Relaxed structures: P63/mmc La(0001) on P63/mmc LaSeF(0001)

8 cells of La(0001) on 6 of LaSeF(0001), with [11-20] along [01-10]; the film is strained by −2.9% and −2.9% in the plane and +4.1% along its normal. The learned potential PET-MAD placed the film on the substrate, for up to three pairs of terminations. DFT then relaxed up to 6 Å on each side of the interface, with the rest of the substrate held and the rest of the film rigid, and the same atoms of each slab alone.

The interface (F30La62Se30), relaxed in r2SCAN+rVV10:
122
Lattice="-6.308 -3.642 0 6.308 -10.9259 0 0 0 44.8" pbc="T T F"
Se -1.974 -10.852 6.945
Se -4.077 -7.21 6.945
Se -6.18 -3.568 6.945
F 1.833 -8.653 8.231
F -0.27 -5.011 8.231
F -2.372 -1.369 8.231
La 4.299 -9.659 8.531
La 2.196 -6.018 8.531
La 0.093 -2.376 8.531
F 0.099 -12.086 8.869
F -2.004 -8.444 8.869
F -4.106 -4.803 8.869
La -0.099 -9.772 8.973
La -2.202 -6.13 8.973
La -4.304 -2.488 8.973
Se 2.168 -10.886 10.806
Se 4.134 -7.325 10.841
Se 0.065 -7.244 10.806
Se 2.031 -3.683 10.841
Se -2.038 -3.602 10.806
Se -0.072 -0.041 10.841
La 0 -12.14 12.873
F 0 -9.712 12.873
F 4.205 -9.712 12.873
La -2.103 -8.498 12.873
La 2.103 -8.498 12.873
F -2.103 -6.07 12.873
F 2.103 -6.07 12.873
La -4.205 -4.856 12.873
La 0 -4.856 12.873
F -4.205 -2.428 12.873
F 0 -2.428 12.873
La -2.103 -1.214 12.873
Se 2.103 -10.926 14.921
Se 0 -7.284 14.921
Se 4.205 -7.284 14.921
Se -2.103 -3.642 14.921
Se 2.103 -3.642 14.921
Se 0 0 14.921
F 0 -12.14 16.97
La 0 -9.712 16.97
La 4.205 -9.712 16.97
F -2.103 -8.498 16.97
F 2.103 -8.498 16.97
La -2.103 -6.07 16.97
La 2.103 -6.07 16.97
F -4.205 -4.856 16.97
F 0 -4.856 16.97
La -4.205 -2.428 16.97
La 0 -2.428 16.97
F -2.103 -1.214 16.97
Se 2.103 -10.926 19.018
Se 0 -7.284 19.018
Se 4.205 -7.284 19.018
Se -2.103 -3.642 19.018
Se 2.103 -3.642 19.018
Se 0 0 19.018
La 0 -12.14 21.066
F 0 -9.712 21.066
F 4.205 -9.712 21.066
La -2.103 -8.498 21.066
La 2.103 -8.498 21.066
F -2.103 -6.07 21.066
F 2.103 -6.07 21.066
La -4.205 -4.856 21.066
La 0 -4.856 21.066
F -4.205 -2.428 21.066
F 0 -2.428 21.066
La -2.103 -1.214 21.066
Se 2.027 -10.967 23.109
Se -2.038 -10.867 23.136
Se -0.065 -7.298 23.144
Se -2.135 -3.69 23.136
Se -6.228 -3.614 23.124
Se -4.177 -7.272 23.168
La 4.178 -9.731 24.839
F 2.092 -8.474 25.105
La 2.08 -6.117 25.099
La -0.042 -2.4 25.102
F -2.086 -1.241 25.088
La 2.121 -13.3 25.243
La -2.117 -6.08 25.169
La 0.08 -9.738 25.266
F 0.114 -4.768 25.31
F -4.32 -4.814 25.492
F -0.042 -12.173 25.582
F -2.114 -8.652 25.567
Se 2.605 -10.654 27.159
Se -0.096 -7.109 27.16
Se -2.043 -3.794 27.158
La 5.203 -9.191 28.07
La -2.038 -9.188 28.306
La -4.796 -4.429 28.437
La 0.929 -4.33 28.48
La 1.879 -8.062 29.072
La -1.947 -1.626 29.079
La -1.892 -5.904 29.398
La 0.998 -11.359 29.486
La 5.58 -11.093 31.794
La -1.016 -11.315 31.909
La -4.21 -5.947 31.932
La 2.375 -5.773 31.892
La -3.973 -2.336 31.909
La -0.77 -7.783 31.952
La -0.82 -3.908 31.967
La 2.383 -9.432 32.152
La 1.195 -11.289 34.989
La -1.959 -9.468 34.989
La 4.349 -9.468 34.989
La 1.195 -7.647 34.989
La -1.959 -5.826 34.989
La -5.113 -4.005 34.989
La 1.195 -4.005 34.989
La -1.959 -2.184 34.989
La 0.141 -13.11 37.903
La 3.295 -11.289 37.903
La 0.141 -9.468 37.903
La -3.014 -7.647 37.903
La 3.295 -7.647 37.903
La 0.14 -5.826 37.903
La -3.014 -4.005 37.903
La 0.141 -2.184 37.903

The strained slab of P63/mmc La(0001) alone (La32), relaxed in r2SCAN+rVV10:
32
Lattice="-6.308 -3.642 0 6.308 -10.9259 0 0 0 22.4" pbc="T T F"
La 1.271 -11.13 6.836
La 4.454 -9.298 6.835
La -1.855 -5.656 6.832
La 1.271 -3.847 6.831
La -1.97 -9.145 6.897
La 1.206 -7.344 6.917
La -5.101 -3.701 6.913
La -1.966 -1.859 6.89
La -0.807 -3.862 9.645
La -0.808 -11.149 9.651
La 2.367 -9.35 9.668
La -3.941 -5.709 9.664
La 2.342 -12.979 9.765
La 5.513 -11.152 9.764
La -0.795 -7.506 9.766
La 2.339 -5.696 9.766
La 1.231 -11.022 12.829
La -1.923 -9.201 12.829
La 4.385 -9.201 12.829
La 1.231 -7.38 12.829
La -1.923 -5.559 12.829
La -5.077 -3.738 12.829
La 1.231 -3.738 12.829
La -1.923 -1.917 12.829
La 0.176 -12.843 15.743
La 3.331 -11.022 15.743
La 0.177 -9.201 15.743
La -2.978 -7.38 15.743
La 3.33 -7.38 15.743
La 0.176 -5.559 15.743
La -2.978 -3.738 15.743
La 0.176 -1.917 15.743
